Relaxed structures: LaPt4Pd

In LaPt4Pd, one Pd atom in 6 was replaced by Li or In. All runs used one cell of 36 atoms, in which the atoms and the lattice relaxed.

LaPt4Pd (P-6m2), relaxed in PBEsol:
{"group": "P-6m2", "cell": {"a": 5.364, "c": 4.376}, "sites": [["La", "1a", 0, 0, 0], ["Pd", "1e", "2/3", "1/3", 0], ["Pt", "1c", "1/3", "2/3", 0], ["Pt", "3k", 0.5004, 0.0009, 0.5]]}

LaPt4Pd (P-6m2), relaxed in HSE06:
{"group": "P-6m2", "cell": {"a": 5.389, "c": 4.403}, "sites": [["La", "1a", 0, 0, 0], ["Pd", "1e", "2/3", "1/3", 0], ["Pt", "1c", "1/3", "2/3", 0], ["Pt", "3k", 0.5004, 0.0008, 0.5]]}

LaPt4Pd (P-6m2), relaxed in HSE12s:
{"group": "P-6m2", "cell": {"a": 5.383, "c": 4.399}, "sites": [["La", "1a", 0, 0, 0], ["Pd", "1e", "2/3", "1/3", 0], ["Pt", "1c", "1/3", "2/3", 0], ["Pt", "3k", 0.5004, 0.0007, 0.5]]}

Li substituting for Pd in LaPt4Pd (P-6m2), 1 in 6, relaxed in r2SCAN:
{"group": "P-62m", "cell": {"a": 9.342, "c": 8.822}, "sites": [["La", "3f", 0, 0.6593, 0], ["La", "3g", 0, 0.6681, 0.5], ["Li", "1a", 0, 0, 0], ["Pd", "1b", 0, 0, 0.5], ["Pd", "2c", "1/3", "2/3", 0], ["Pd", "2d", "1/3", "2/3", 0.5], ["Pt", "3f", 0, 0.3241, 0], ["Pt", "3g", 0, 0.3402, 0.5], ["Pt", "6i", 0, 0.1636, 0.2486], ["Pt", "12l", 0.1677, 0.4983, 0.2482]]}

Li substituting for Pd in LaPt4Pd (P-6m2), 1 in 6, relaxed in PBEsol:
{"group": "P-62m", "cell": {"a": 9.279, "c": 8.75}, "sites": [["La", "3f", 0, 0.6602, 0], ["La", "3g", 0, 0.6674, 0.5], ["Li", "1a", 0, 0, 0], ["Pd", "1b", 0, 0, 0.5], ["Pd", "2c", "1/3", "2/3", 0], ["Pd", "2d", "1/3", "2/3", 0.5], ["Pt", "3f", 0, 0.3256, 0], ["Pt", "3g", 0, 0.338, 0.5], ["Pt", "6i", 0, 0.1639, 0.2488], ["Pt", "12l", 0.1675, 0.4987, 0.2485]]}

Li substituting for Pd in LaPt4Pd (P-6m2), 1 in 6, relaxed in HSE06:
{"group": "P-62m", "cell": {"a": 9.316, "c": 8.819}, "sites": [["La", "3f", 0, 0.3402, 0], ["La", "3g", 0, 0.3297, 0.5], ["Li", "1a", 0, 0, 0], ["Pd", "1b", 0, 0, 0.5], ["Pd", "2c", "1/3", "2/3", 0], ["Pd", "2d", "1/3", "2/3", 0.5], ["Pt", "3f", 0, 0.6739, 0], ["Pt", "3g", 0, 0.6556, 0.5], ["Pt", "6i", 0, 0.8365, 0.2474], ["Pt", "12l", 0.1683, 0.671, 0.2481]]}

Li substituting for Pd in LaPt4Pd (P-6m2), 1 in 6, relaxed in HSE12s:
{"group": "P-62m", "cell": {"a": 9.306, "c": 8.813}, "sites": [["La", "3f", 0, 0.6598, 0], ["La", "3g", 0, 0.6709, 0.5], ["Li", "1a", 0, 0, 0], ["Pd", "1b", 0, 0, 0.5], ["Pd", "2c", "1/3", "2/3", 0], ["Pd", "2d", "1/3", "2/3", 0.5], ["Pt", "3f", 0, 0.3265, 0], ["Pt", "3g", 0, 0.3453, 0.5], ["Pt", "6i", 0, 0.1635, 0.2469], ["Pt", "12l", 0.1686, 0.497, 0.2481]]}

In substituting for Pd in LaPt4Pd (P-6m2), 1 in 6, relaxed in r2SCAN:
{"group": "P-62m", "cell": {"a": 9.391, "c": 8.848}, "sites": [["In", "1a", 0, 0, 0], ["La", "3f", 0, 0.3556, 0], ["La", "3g", 0, 0.3314, 0.5], ["Pd", "1b", 0, 0, 0.5], ["Pd", "2c", "1/3", "2/3", 0], ["Pd", "2d", "1/3", "2/3", 0.5], ["Pt", "3f", 0, 0.6776, 0], ["Pt", "3g", 0, 0.6593, 0.5], ["Pt", "6i", 0, 0.8332, 0.2534], ["Pt", "12l", 0.1673, 0.6676, 0.2486]]}

In substituting for Pd in LaPt4Pd (P-6m2), 1 in 6, relaxed in PBEsol:
{"group": "P-62m", "cell": {"a": 9.325, "c": 8.78}, "sites": [["In", "1a", 0, 0, 0], ["La", "3f", 0, 0.3538, 0], ["La", "3g", 0, 0.3309, 0.5], ["Pd", "1b", 0, 0, 0.5], ["Pd", "2c", "1/3", "2/3", 0], ["Pd", "2d", "1/3", "2/3", 0.5], ["Pt", "3f", 0, 0.676, 0], ["Pt", "3g", 0, 0.6592, 0.5], ["Pt", "6i", 0, 0.8329, 0.2541], ["Pt", "12l", 0.1672, 0.6671, 0.2486]]}

In substituting for Pd in LaPt4Pd (P-6m2), 1 in 6, relaxed in HSE06:
{"group": "P-62m", "cell": {"a": 9.367, "c": 8.844}, "sites": [["In", "1a", 0, 0, 0], ["La", "3f", 0, 0.356, 0], ["La", "3g", 0, 0.3306, 0.5], ["Pd", "1b", 0, 0, 0.5], ["Pd", "2c", "1/3", "2/3", 0], ["Pd", "2d", "1/3", "2/3", 0.5], ["Pt", "3f", 0, 0.6768, 0], ["Pt", "3g", 0, 0.6582, 0.5], ["Pt", "6i", 0, 0.8334, 0.2524], ["Pt", "12l", 0.1677, 0.6686, 0.2486]]}

In substituting for Pd in LaPt4Pd (P-6m2), 1 in 6, relaxed in HSE12s:
{"group": "P-62m", "cell": {"a": 9.355, "c": 8.839}, "sites": [["In", "1a", 0, 0, 0], ["La", "3f", 0, 0.6436, 0], ["La", "3g", 0, 0.6694, 0.5], ["Pd", "1b", 0, 0, 0.5], ["Pd", "2c", "1/3", "2/3", 0], ["Pd", "2d", "1/3", "2/3", 0.5], ["Pt", "3f", 0, 0.3228, 0], ["Pt", "3g", 0, 0.3418, 0.5], ["Pt", "6i", 0, 0.1665, 0.252], ["Pt", "12l", 0.1677, 0.4989, 0.2487]]}
